Relaxed structures: Fm-3m ScN(100) on Pmc21 InGaN2(010) [wurtzite (10-10)]

5 cells of ScN(100) on 3 of InGaN2(010), with [011] along [100]; the film is strained by +4.9% and +2.7% in the plane and −1.4% along its normal. The learned potential PET-MAD placed the film on the substrate, for up to three pairs of terminations. DFT then relaxed up to 6 Å on each side of the interface, with the rest of the substrate held and the rest of the film rigid, and the same atoms of each slab alone.

The interface (24 Ga, 24 In, 98 N and 50 Sc atoms), relaxed in r2SCAN+rVV10:
196
Lattice="3.3411 0 0 0 16.349 0 0 0 57.6" pbc="T T F"
N 0.001 3.218 7.082
N 0.001 8.668 7.082
N 0.001 14.117 7.082
In 3.34 5.247 7.307
In 3.34 10.697 7.307
In 3.34 16.146 7.307
Ga 1.672 2.714 7.92
Ga 1.672 8.164 7.92
Ga 1.672 13.613 7.92
N 1.669 0.776 8.122
N 1.669 6.226 8.122
N 1.669 11.676 8.122
N 1.67 3.503 9.773
N 1.67 8.953 9.773
N 1.67 14.402 9.773
Ga 1.671 5.433 9.945
Ga 1.671 10.883 9.945
Ga 1.671 16.332 9.945
N 0 0.567 10.797
In 0 2.741 10.843
N 0 6.016 10.797
In 0 8.19 10.843
N 0 11.466 10.797
In 0 13.64 10.843
In 0 -0.001 12.879
N 0 3.278 12.945
In 0 5.449 12.879
N 0 8.728 12.945
In 0 10.898 12.879
N 0 14.177 12.945
Ga 1.671 2.717 13.854
Ga 1.671 8.167 13.854
Ga 1.671 13.617 13.854
N 1.671 0.774 13.952
N 1.671 6.223 13.952
N 1.671 11.673 13.952
N 1.671 3.499 15.63
N 1.671 8.948 15.63
N 1.671 14.398 15.63
Ga 1.671 5.442 15.729
Ga 1.671 10.892 15.729
Ga 1.671 16.341 15.729
N 0 0.553 16.638
N 0 6.003 16.638
N 0 11.453 16.638
In 0 2.724 16.704
In 0 8.173 16.704
In 0 13.623 16.704
In 0 -0.001 18.727
In 0 5.449 18.727
In 0 10.898 18.727
N 0 3.278 18.793
N 0 8.728 18.793
N 0 14.177 18.793
Ga 1.671 2.717 19.702
Ga 1.671 8.167 19.702
Ga 1.671 13.617 19.702
N 1.671 0.774 19.801
N 1.671 6.223 19.801
N 1.671 11.673 19.801
N 1.671 3.499 21.479
N 1.671 8.948 21.479
N 1.671 14.398 21.479
Ga 1.671 5.442 21.577
Ga 1.671 10.892 21.577
Ga 1.671 16.341 21.577
N 0 0.553 22.486
N 0 6.003 22.486
N 0 11.453 22.486
In 0 2.724 22.552
In 0 8.173 22.552
In 0 13.623 22.552
In 0.001 0.065 24.593
In 3.329 5.443 24.603
N 0.037 8.71 24.619
In 3.326 10.866 24.556
N 0.035 14.23 24.619
N 0.064 3.266 24.671
Ga 1.709 13.631 25.445
Ga 1.71 8.117 25.502
Ga 1.745 2.75 25.605
N 1.651 11.704 25.589
N 1.668 0.789 25.699
N 1.652 6.194 25.685
N 1.792 8.982 27.206
Ga 1.633 10.872 27.349
N 1.776 14.351 27.275
N 1.853 3.553 27.427
Ga 1.633 16.296 27.472
Ga 1.613 5.554 27.573
In 0.141 13.397 28.126
In 0.154 8.328 28.318
N 3.265 11.308 28.307
N 3.277 0.458 28.361
In 0.241 2.571 28.368
N 3.241 6.187 28.426
Sc 2.925 0.415 30.535
N 0.685 8.716 30.492
Sc 2.933 10.618 30.527
N 0.936 2.288 30.627
Sc 2.866 6.769 30.612
N 1.143 12.121 30.839
N 1.099 15.217 30.797
Sc 2.641 3.82 30.893
N 1.123 5.361 30.908
Sc 2.701 13.669 30.966
Sc 0.988 8.711 32.722
N 2.789 10.369 32.838
N 2.768 0.55 32.901
Sc 1.031 2.136 32.911
N 2.768 7.073 32.88
N 2.71 3.756 32.954
Sc 1.091 5.484 32.976
Sc 1.118 11.935 32.953
N 2.744 13.655 32.989
Sc 1.095 15.321 32.966
Sc 2.75 0.553 35.135
N 1.064 2.168 35.117
Sc 2.737 3.812 35.129
N 1.077 5.445 35.146
Sc 2.746 7.119 35.096
N 1.063 8.722 35.077
Sc 2.756 10.315 35.091
N 1.087 11.98 35.132
Sc 2.756 13.614 35.139
N 1.08 15.271 35.142
N 2.747 0.543 37.318
Sc 1.077 2.178 37.318
N 2.747 3.813 37.318
Sc 1.077 5.448 37.318
N 2.747 7.083 37.318
Sc 1.077 8.718 37.318
N 2.747 10.353 37.318
Sc 1.077 11.988 37.318
N 2.747 13.623 37.318
Sc 1.077 15.257 37.318
Sc 2.747 0.543 39.537
N 1.077 2.178 39.537
Sc 2.747 3.813 39.537
N 1.077 5.448 39.537
Sc 2.747 7.083 39.537
N 1.077 8.718 39.537
Sc 2.747 10.353 39.537
N 1.077 11.988 39.537
Sc 2.747 13.623 39.537
N 1.077 15.257 39.537
N 2.747 0.543 41.757
Sc 1.077 2.178 41.757
N 2.747 3.813 41.757
Sc 1.077 5.448 41.757
N 2.747 7.083 41.757
Sc 1.077 8.718 41.757
N 2.747 10.353 41.757
Sc 1.077 11.988 41.757
N 2.747 13.623 41.757
Sc 1.077 15.257 41.757
Sc 2.747 0.543 43.976
N 1.077 2.178 43.976
Sc 2.747 3.813 43.976
N 1.077 5.448 43.976
Sc 2.747 7.083 43.976
N 1.077 8.718 43.976
Sc 2.747 10.353 43.976
N 1.077 11.988 43.976
Sc 2.747 13.623 43.976
N 1.077 15.257 43.976
N 2.747 0.543 46.196
Sc 1.077 2.178 46.196
N 2.747 3.813 46.196
Sc 1.077 5.448 46.196
N 2.747 7.083 46.196
Sc 1.077 8.718 46.196
N 2.747 10.353 46.196
Sc 1.077 11.988 46.196
N 2.747 13.623 46.196
Sc 1.077 15.257 46.196
Sc 2.751 0.544 48.39
N 1.074 2.176 48.403
Sc 2.751 3.814 48.39
N 1.074 5.446 48.403
Sc 2.751 7.084 48.39
N 1.074 8.716 48.403
Sc 2.751 10.354 48.39
N 1.074 11.986 48.403
Sc 2.751 13.623 48.39
N 1.074 15.255 48.403
N 2.747 0.54 50.544
Sc 1.077 2.177 50.513
N 2.747 3.81 50.544
Sc 1.077 5.447 50.513
N 2.747 7.08 50.544
Sc 1.077 8.717 50.513
N 2.747 10.35 50.544
Sc 1.077 11.987 50.513
N 2.747 13.62 50.544
Sc 1.077 15.257 50.513

The strained slab of Fm-3m ScN(100) alone (50 N and 50 Sc atoms), relaxed in r2SCAN+rVV10:
100
Lattice="3.3411 0 0 0 16.349 0 0 0 33.6" pbc="T T F"
Sc 2.781 0.54 6.925
N 1.103 2.172 6.914
Sc 2.785 3.81 6.925
N 1.103 5.442 6.914
Sc 2.782 7.08 6.925
N 1.103 8.712 6.914
Sc 2.783 10.349 6.925
N 1.104 11.982 6.914
Sc 2.782 13.619 6.925
N 1.104 15.252 6.914
N 2.779 0.539 9.046
N 2.78 3.809 9.046
N 2.78 7.079 9.046
N 2.78 10.348 9.046
N 2.78 13.618 9.046
Sc 1.109 2.174 9.051
Sc 1.109 5.444 9.051
Sc 1.109 8.714 9.051
Sc 1.11 11.984 9.051
Sc 1.109 15.254 9.051
Sc 2.779 0.539 11.259
N 1.109 2.175 11.263
Sc 2.78 3.808 11.259
N 1.109 5.445 11.263
Sc 2.78 7.078 11.259
N 1.109 8.715 11.263
Sc 2.78 10.348 11.259
N 1.109 11.984 11.263
Sc 2.78 13.618 11.259
N 1.109 15.254 11.263
N 2.78 0.54 13.454
Sc 1.109 2.175 13.454
N 2.78 3.809 13.454
Sc 1.109 5.444 13.454
N 2.78 7.079 13.454
Sc 1.109 8.714 13.454
N 2.78 10.349 13.454
Sc 1.109 11.984 13.454
N 2.78 13.619 13.454
Sc 1.109 15.254 13.454
Sc 2.78 0.54 15.674
N 1.109 2.175 15.674
Sc 2.78 3.809 15.674
N 1.109 5.444 15.674
Sc 2.78 7.079 15.674
N 1.109 8.714 15.674
Sc 2.78 10.349 15.674
N 1.109 11.984 15.674
Sc 2.78 13.619 15.674
N 1.109 15.254 15.674
N 2.78 0.54 17.893
Sc 1.109 2.175 17.893
N 2.78 3.809 17.893
Sc 1.109 5.444 17.893
N 2.78 7.079 17.893
Sc 1.109 8.714 17.893
N 2.78 10.349 17.893
Sc 1.109 11.984 17.893
N 2.78 13.619 17.893
Sc 1.109 15.254 17.893
Sc 2.78 0.54 20.112
N 1.109 2.175 20.112
Sc 2.78 3.809 20.112
N 1.109 5.444 20.112
Sc 2.78 7.079 20.112
N 1.109 8.714 20.112
Sc 2.78 10.349 20.112
N 1.109 11.984 20.112
Sc 2.78 13.619 20.112
N 1.109 15.254 20.112
N 2.78 0.54 22.332
Sc 1.109 2.175 22.332
N 2.78 3.809 22.332
Sc 1.109 5.444 22.332
N 2.78 7.079 22.332
Sc 1.109 8.714 22.332
N 2.78 10.349 22.332
Sc 1.109 11.984 22.332
N 2.78 13.619 22.332
Sc 1.109 15.254 22.332
Sc 2.783 0.54 24.526
N 1.106 2.173 24.54
Sc 2.783 3.81 24.526
N 1.106 5.442 24.54
Sc 2.783 7.08 24.526
N 1.106 8.712 24.54
Sc 2.783 10.35 24.526
N 1.106 11.982 24.54
Sc 2.783 13.62 24.526
N 1.106 15.252 24.54
Sc 1.109 2.174 26.649
Sc 1.109 5.444 26.649
Sc 1.109 8.713 26.649
Sc 1.109 11.983 26.649
Sc 1.109 15.253 26.649
N 2.779 0.537 26.681
N 2.779 3.807 26.681
N 2.779 7.076 26.681
N 2.779 10.346 26.681
N 2.779 13.616 26.681

The interface (24 Ga, 24 In, 98 N and 50 Sc atoms), relaxed in r2SCAN+rVV10:
196
Lattice="3.3411 0 0 0 16.349 0 0 0 57.6" pbc="T T F"
N 1.67 3.511 7.063
N 1.67 8.96 7.063
N 1.67 14.41 7.063
Ga 1.668 5.277 7.429
Ga 1.668 10.726 7.429
Ga 1.668 16.176 7.429
N 3.338 0.595 8.012
In 0.001 2.744 8.01
N 3.338 6.044 8.012
In 0.001 8.194 8.01
N 3.338 11.494 8.012
In 0.001 13.643 8.01
N 3.34 3.261 10.174
In 3.338 5.421 10.164
N 3.34 8.711 10.174
In 3.338 10.87 10.164
N 3.34 14.161 10.174
In 3.338 16.32 10.164
Ga 1.67 2.728 11.076
Ga 1.67 8.178 11.076
Ga 1.67 13.627 11.076
N 1.668 0.78 11.187
N 1.668 6.23 11.187
N 1.668 11.679 11.187
N 1.671 3.499 12.865
N 1.671 8.948 12.865
N 1.671 14.398 12.865
Ga 1.671 5.442 12.964
Ga 1.671 10.892 12.964
Ga 1.671 16.341 12.964
N 0 0.553 13.873
In 0 2.724 13.939
N 0 6.003 13.873
In 0 8.173 13.939
N 0 11.453 13.873
In 0 13.623 13.939
In 0 -0.001 15.962
N 0 3.278 16.028
In 0 5.449 15.962
N 0 8.728 16.028
In 0 10.898 15.962
N 0 14.177 16.028
Ga 1.671 2.717 16.937
Ga 1.671 8.167 16.937
Ga 1.671 13.617 16.937
N 1.671 0.774 17.036
N 1.671 6.223 17.036
N 1.671 11.673 17.036
N 1.671 3.499 18.714
N 1.671 8.948 18.714
N 1.671 14.398 18.714
Ga 1.671 5.442 18.812
Ga 1.671 10.892 18.812
Ga 1.671 16.341 18.812
N 0 0.553 19.721
N 0 6.003 19.721
N 0 11.453 19.721
In 0 2.724 19.787
In 0 8.173 19.787
In 0 13.623 19.787
In 0 -0.001 21.811
In 0 5.449 21.811
In 0 10.898 21.811
N 0 3.278 21.877
N 0 8.728 21.877
N 0 14.177 21.877
Ga 1.671 2.717 22.786
Ga 1.671 8.167 22.786
Ga 1.671 13.617 22.786
N 1.671 0.774 22.884
N 1.671 6.223 22.884
N 1.671 11.673 22.884
N 1.69 14.401 24.549
N 1.714 3.522 24.59
N 1.701 8.898 24.606
Ga 1.66 16.339 24.6
Ga 1.661 5.479 24.681
Ga 1.646 10.845 24.666
N 3.327 0.631 25.399
N 3.32 5.985 25.615
N 3.302 11.391 25.566
In 0.026 13.532 25.552
In 0.056 2.763 25.669
In 0.044 8.178 25.752
In 3.24 16.283 27.361
N 0.091 14.214 27.579
In 3.196 5.309 27.71
In 3.131 11.052 27.739
N 0.203 3.119 27.941
N 0.17 8.885 27.889
N 1.552 0.43 28.513
Ga 1.803 13.834 28.501
N 1.515 6.246 28.578
Ga 1.941 2.262 28.69
Ga 1.899 8.099 28.658
N 1.441 11.959 28.656
N 2.131 14.448 30.491
Sc 0.85 16.2 30.487
N 2.267 1.768 30.708
Sc 0.835 6.268 30.676
N 2.255 8.095 30.688
Sc 0.77 12.59 30.697
Sc 0.559 3.24 30.917
N 2.401 4.775 30.906
Sc 0.622 9.621 30.88
N 2.479 11.143 30.978
Sc 2.311 14.511 32.787
N 0.713 16.175 32.767
Sc 2.313 1.457 32.878
N 0.719 12.896 32.913
N 0.646 3.099 32.98
Sc 2.356 4.797 33.007
N 0.718 6.384 32.959
Sc 2.324 7.977 32.953
N 0.681 9.568 32.987
Sc 2.375 11.265 33.009
N 2.343 1.437 35.103
Sc 0.667 3.079 35.137
Sc 0.689 12.928 35.119
N 2.348 14.553 35.075
Sc 0.68 16.159 35.087
N 2.356 4.73 35.173
Sc 0.685 6.374 35.163
N 2.353 7.992 35.152
Sc 0.678 9.626 35.157
N 2.367 11.27 35.177
Sc 2.352 1.458 37.334
N 0.682 3.093 37.334
Sc 2.352 4.728 37.334
N 0.682 6.363 37.334
Sc 2.352 7.997 37.334
N 0.682 9.632 37.334
Sc 2.352 11.267 37.334
N 0.682 12.902 37.334
Sc 2.352 14.537 37.334
N 0.682 16.172 37.334
N 2.352 1.458 39.553
Sc 0.682 3.093 39.553
N 2.352 4.728 39.553
Sc 0.682 6.363 39.553
N 2.352 7.997 39.553
Sc 0.682 9.632 39.553
N 2.352 11.267 39.553
Sc 0.682 12.902 39.553
N 2.352 14.537 39.553
Sc 0.682 16.172 39.553
Sc 2.352 1.458 41.773
N 0.682 3.093 41.773
Sc 2.352 4.728 41.773
N 0.682 6.363 41.773
Sc 2.352 7.997 41.773
N 0.682 9.632 41.773
Sc 2.352 11.267 41.773
N 0.682 12.902 41.773
Sc 2.352 14.537 41.773
N 0.682 16.172 41.773
N 2.352 1.458 43.992
Sc 0.682 3.093 43.992
N 2.352 4.728 43.992
Sc 0.682 6.363 43.992
N 2.352 7.997 43.992
Sc 0.682 9.632 43.992
N 2.352 11.267 43.992
Sc 0.682 12.902 43.992
N 2.352 14.537 43.992
Sc 0.682 16.172 43.992
Sc 2.352 1.458 46.211
N 0.682 3.093 46.211
Sc 2.352 4.728 46.211
N 0.682 6.363 46.211
Sc 2.352 7.997 46.211
N 0.682 9.632 46.211
Sc 2.352 11.267 46.211
N 0.682 12.902 46.211
Sc 2.352 14.537 46.211
N 0.682 16.172 46.211
N 2.349 1.456 48.419
Sc 0.685 3.094 48.405
N 2.349 4.726 48.419
Sc 0.685 6.363 48.405
N 2.349 7.995 48.419
Sc 0.685 9.633 48.405
N 2.349 11.265 48.419
Sc 0.685 12.903 48.405
N 2.349 14.535 48.419
Sc 0.685 16.173 48.405
Sc 2.352 1.457 50.528
Sc 2.352 4.727 50.528
Sc 2.352 7.997 50.528
Sc 2.352 11.267 50.528
Sc 2.352 14.536 50.528
N 0.681 3.09 50.56
N 0.681 6.36 50.56
N 0.681 9.63 50.56
N 0.681 12.899 50.56
N 0.681 16.169 50.56
